Relaxed structures: F-43m GaP(110) on P2/c GdTaO4(010)

4 cells of GaP(110) on 3 of GdTaO4(010), with [1-10] along [10-1]; the film is strained by +2.2% and −4.5% in the plane and +1.4% along its normal. The learned potential PET-MAD placed the film on the substrate, for up to three pairs of terminations. DFT then relaxed up to 6 Å on each side of the interface, with the rest of the substrate held and the rest of the film rigid, and the same atoms of each slab alone.

The interface (40 Ga, 24 Gd, 96 O, 40 P and 24 Ta atoms), relaxed in r2SCAN+rVV10:
224
Lattice="5.7599 5.2896 0 -9.663 5.2896 0 0 0 53.76" pbc="T T F"
O -1.125 2.881 6.647
O -8.229 5.063 6.645
O -3.088 5.063 6.645
O 2.053 5.063 6.645
O -5.646 8.17 6.647
O -0.506 8.17 6.647
Gd 0.153 1.325 7.602
Gd -4.369 6.614 7.602
Gd 0.772 6.614 7.602
Ta -7.25 3.969 7.751
Ta -2.109 3.969 7.751
Ta 3.032 3.969 7.751
O -3.481 2.725 8.489
O 1.66 2.725 8.489
O -5.875 5.21 8.492
O -0.734 5.21 8.492
O 4.407 5.21 8.492
O -2.862 8.015 8.489
O -1.086 2.581 9.298
O -8.27 5.353 9.297
O -3.129 5.353 9.297
O 2.012 5.353 9.297
O -5.608 7.87 9.298
O -0.467 7.87 9.298
Ta -2.416 1.322 9.985
Ta -6.938 6.612 9.985
Ta -1.797 6.612 9.985
Gd -4.677 3.968 10.336
Gd 0.464 3.968 10.336
Gd -4.058 9.258 10.336
O -3.6 2.136 11.167
O 1.541 2.136 11.167
O -5.756 5.798 11.169
O -0.615 5.798 11.169
O 4.526 5.798 11.169
O -2.981 7.426 11.167
O -0.925 3.185 12.06
O -8.429 4.75 12.06
O -3.288 4.75 12.06
O 1.853 4.75 12.06
O -5.447 8.474 12.06
O -0.306 8.474 12.06
Gd 0.155 1.322 12.887
Gd -4.367 6.612 12.887
Gd 0.774 6.612 12.887
Ta -7.247 3.967 13.28
Ta -2.106 3.967 13.28
Ta 3.035 3.967 13.28
O -3.44 2.689 13.998
O 1.701 2.689 13.998
O -5.913 5.245 13.998
O -0.772 5.245 13.998
O 4.369 5.245 13.998
O -2.821 7.979 13.998
O -1.082 2.6 14.671
O -8.272 5.334 14.671
O -3.131 5.334 14.671
O 2.01 5.334 14.671
O -5.604 7.89 14.671
O -0.463 7.89 14.671
Ta -2.416 1.322 15.389
Ta -6.938 6.612 15.389
Ta -1.797 6.612 15.389
Gd -4.677 3.967 15.782
Gd 0.464 3.967 15.782
Gd -4.058 9.257 15.782
O -3.597 2.105 16.609
O 1.544 2.105 16.609
O -5.756 5.829 16.609
O -0.615 5.829 16.609
O 4.526 5.829 16.609
O -2.978 7.394 16.609
O -0.925 3.185 17.522
O -8.429 4.75 17.522
O -3.288 4.75 17.522
O 1.853 4.75 17.522
O -5.447 8.474 17.522
O -0.306 8.474 17.522
Gd 0.155 1.322 18.348
Gd -4.367 6.612 18.348
Gd 0.774 6.612 18.348
Ta -7.247 3.967 18.742
Ta -2.106 3.967 18.742
Ta 3.035 3.967 18.742
O -3.44 2.689 19.459
O 1.701 2.689 19.459
O -5.913 5.245 19.459
O -0.772 5.245 19.459
O 4.369 5.245 19.459
O -2.821 7.979 19.459
O -1.082 2.6 20.133
O -8.272 5.334 20.133
O -3.131 5.334 20.133
O 2.01 5.334 20.133
O -5.604 7.89 20.133
O -0.463 7.89 20.133
Ta -2.416 1.322 20.851
Ta -6.938 6.612 20.851
Ta -1.797 6.612 20.851
Gd -4.677 3.967 21.244
Gd 0.464 3.967 21.244
Gd -4.058 9.257 21.244
O -3.597 2.105 22.07
O 1.544 2.105 22.07
O -5.756 5.829 22.07
O -0.615 5.829 22.07
O 4.526 5.829 22.07
O -2.978 7.394 22.07
O -0.929 3.193 23.035
O -3.269 4.739 23.024
O -8.405 4.775 22.967
O 1.847 4.779 22.995
O -0.296 8.443 22.969
O -5.482 8.459 22.981
Gd 0.144 1.34 23.826
Gd -4.365 6.598 23.797
Gd 0.78 6.607 23.855
Ta -7.221 3.969 24.151
Ta 3.014 3.975 24.191
Ta -2.105 3.963 24.259
O -2.78 7.961 24.811
O -3.396 2.649 24.927
O 1.675 2.741 24.928
O -5.918 5.237 24.867
O 4.334 5.254 24.855
O -0.765 5.232 24.979
O -8.325 5.369 25.587
O -5.555 7.85 25.586
O -1.038 2.586 25.732
O -3.175 5.352 25.663
O 1.973 5.366 25.714
O -0.423 7.881 25.655
Ta -6.936 6.604 26.289
Ta -1.817 6.638 26.345
Ta -2.429 1.343 26.426
Gd -4.036 9.229 26.481
Gd -4.721 4.009 26.784
Gd 0.456 4.004 26.826
O -2.846 7.678 27.421
O 4.41 5.467 27.493
O -6.064 5.608 27.492
O 1.852 2.335 27.59
O -3.378 2.361 27.593
O -0.902 5.649 27.68
P -3.68 5.667 29.339
P -0.716 8.442 29.313
P -0.584 2.329 29.437
P 2.173 4.78 29.421
Ga 1.713 2.508 29.63
Ga 4.406 5.417 29.569
Ga -1.421 6.212 29.615
Ga -4.359 3.602 30.071
P -4.054 9.234 31.131
Ga -7.459 4.225 31.19
Ga -4.568 6.867 31.182
P -6.884 6.525 31.269
Ga -1.154 2.981 31.566
P -0.64 5.242 31.576
Ga 1.639 5.503 31.551
P -3.41 2.443 31.723
Ga 2.004 2.192 33.318
Ga 4.885 4.839 33.276
P -3.818 5.954 33.294
P -0.948 8.596 33.294
P -0.295 1.849 33.396
Ga -4.396 3.654 33.443
P 2.577 4.474 33.398
Ga -1.515 6.308 33.425
P -3.494 2.567 35.304
Ga -1.189 2.916 35.304
Ga -7.461 4.239 35.304
P -0.614 5.212 35.304
Ga 1.691 5.561 35.304
P -6.886 6.534 35.304
Ga -4.581 6.883 35.304
P -4.006 9.179 35.304
P -0.358 1.906 37.252
Ga 1.946 2.255 37.251
Ga -4.325 3.578 37.251
P 2.522 4.55 37.252
Ga 4.826 4.9 37.251
P -3.75 5.873 37.252
Ga -1.445 6.222 37.251
P -0.87 8.518 37.252
P -3.494 2.567 39.199
Ga -1.189 2.916 39.199
Ga -7.461 4.239 39.199
P -0.614 5.212 39.199
Ga 1.691 5.561 39.199
P -6.886 6.534 39.199
Ga -4.581 6.883 39.199
P -4.006 9.179 39.199
P -0.358 1.906 41.147
Ga 1.946 2.255 41.146
Ga -4.325 3.578 41.146
P 2.522 4.55 41.147
Ga 4.826 4.9 41.146
P -3.75 5.873 41.147
Ga -1.445 6.222 41.146
P -0.87 8.518 41.147
P -3.51 2.586 43.108
Ga -1.199 2.934 43.065
Ga -7.47 4.256 43.065
P -0.63 5.231 43.108
Ga 1.681 5.579 43.065
P -6.901 6.553 43.108
Ga -4.59 6.901 43.065
P -4.021 9.198 43.108
P -0.366 1.906 45.012
P 2.514 4.551 45.012
P -3.757 5.873 45.012
P -0.878 8.518 45.012
Ga 1.943 2.251 45.111
Ga -4.328 3.573 45.111
Ga 4.823 4.896 45.111
Ga -1.448 6.218 45.111
Ga -1.441 3.199 46.608
Ga -7.712 4.521 46.608
Ga 1.439 5.844 46.608
Ga -4.832 7.166 46.608
P -3.623 2.697 47.205
P -0.743 5.342 47.205
P -7.015 6.664 47.205
P -4.135 9.309 47.205

The strained slab of F-43m GaP(110) alone (40 Ga and 40 P atoms), relaxed in r2SCAN+rVV10:
80
Lattice="5.7599 5.2896 0 -9.663 5.2896 0 0 0 32" pbc="T T F"
P -0.48 2.027 7.005
P 2.4 4.672 7.005
P -3.872 5.994 7.005
P -0.992 8.639 7.005
Ga 1.699 2.531 7.611
Ga -4.572 3.853 7.611
Ga 4.58 5.175 7.611
Ga -1.692 6.497 7.611
Ga -1.179 2.898 9.099
Ga -7.451 4.22 9.099
Ga 1.701 5.543 9.1
Ga -4.571 6.865 9.099
P -3.494 2.557 9.199
P -0.613 5.201 9.198
P -6.885 6.524 9.199
P -4.005 9.168 9.199
P -0.368 1.915 11.107
P 2.512 4.56 11.107
P -3.759 5.882 11.107
P -0.879 8.527 11.107
Ga 1.945 2.26 11.152
Ga -4.326 3.582 11.152
Ga 4.825 4.904 11.152
Ga -1.446 6.227 11.152
P -3.489 2.558 13.078
Ga -1.184 2.908 13.078
Ga -7.455 4.23 13.078
P -0.609 5.203 13.078
Ga 1.696 5.552 13.078
P -6.88 6.525 13.078
Ga -4.575 6.875 13.078
P -4 9.17 13.078
P -0.353 1.897 15.026
Ga 1.952 2.246 15.025
Ga -4.32 3.569 15.025
P 2.527 4.542 15.026
Ga 4.832 4.891 15.025
P -3.744 5.864 15.026
Ga -1.44 6.213 15.025
P -0.864 8.509 15.026
P -3.489 2.558 16.973
Ga -1.184 2.908 16.973
Ga -7.455 4.23 16.973
P -0.609 5.203 16.973
Ga 1.696 5.552 16.973
P -6.88 6.525 16.973
Ga -4.575 6.875 16.973
P -4 9.17 16.973
P -0.353 1.897 18.921
Ga 1.952 2.246 18.92
Ga -4.32 3.569 18.92
P 2.527 4.542 18.921
Ga 4.832 4.891 18.92
P -3.744 5.864 18.921
Ga -1.44 6.213 18.92
P -0.864 8.509 18.921
Ga -1.193 2.925 20.839
Ga -7.465 4.247 20.839
Ga 1.687 5.57 20.839
Ga -4.585 6.892 20.839
P -3.504 2.577 20.882
P -0.624 5.222 20.882
P -6.896 6.544 20.882
P -4.016 9.189 20.882
P -0.36 1.897 22.785
P 2.52 4.542 22.785
P -3.752 5.864 22.785
P -0.872 8.509 22.785
Ga 1.949 2.242 22.885
Ga -4.323 3.564 22.885
Ga 4.829 4.887 22.885
Ga -1.443 6.209 22.885
Ga -1.435 3.19 24.382
Ga -7.706 4.513 24.382
Ga 1.445 5.835 24.382
Ga -4.826 7.157 24.382
P -3.617 2.688 24.979
P -0.737 5.333 24.979
P -7.009 6.655 24.979
P -4.129 9.3 24.979
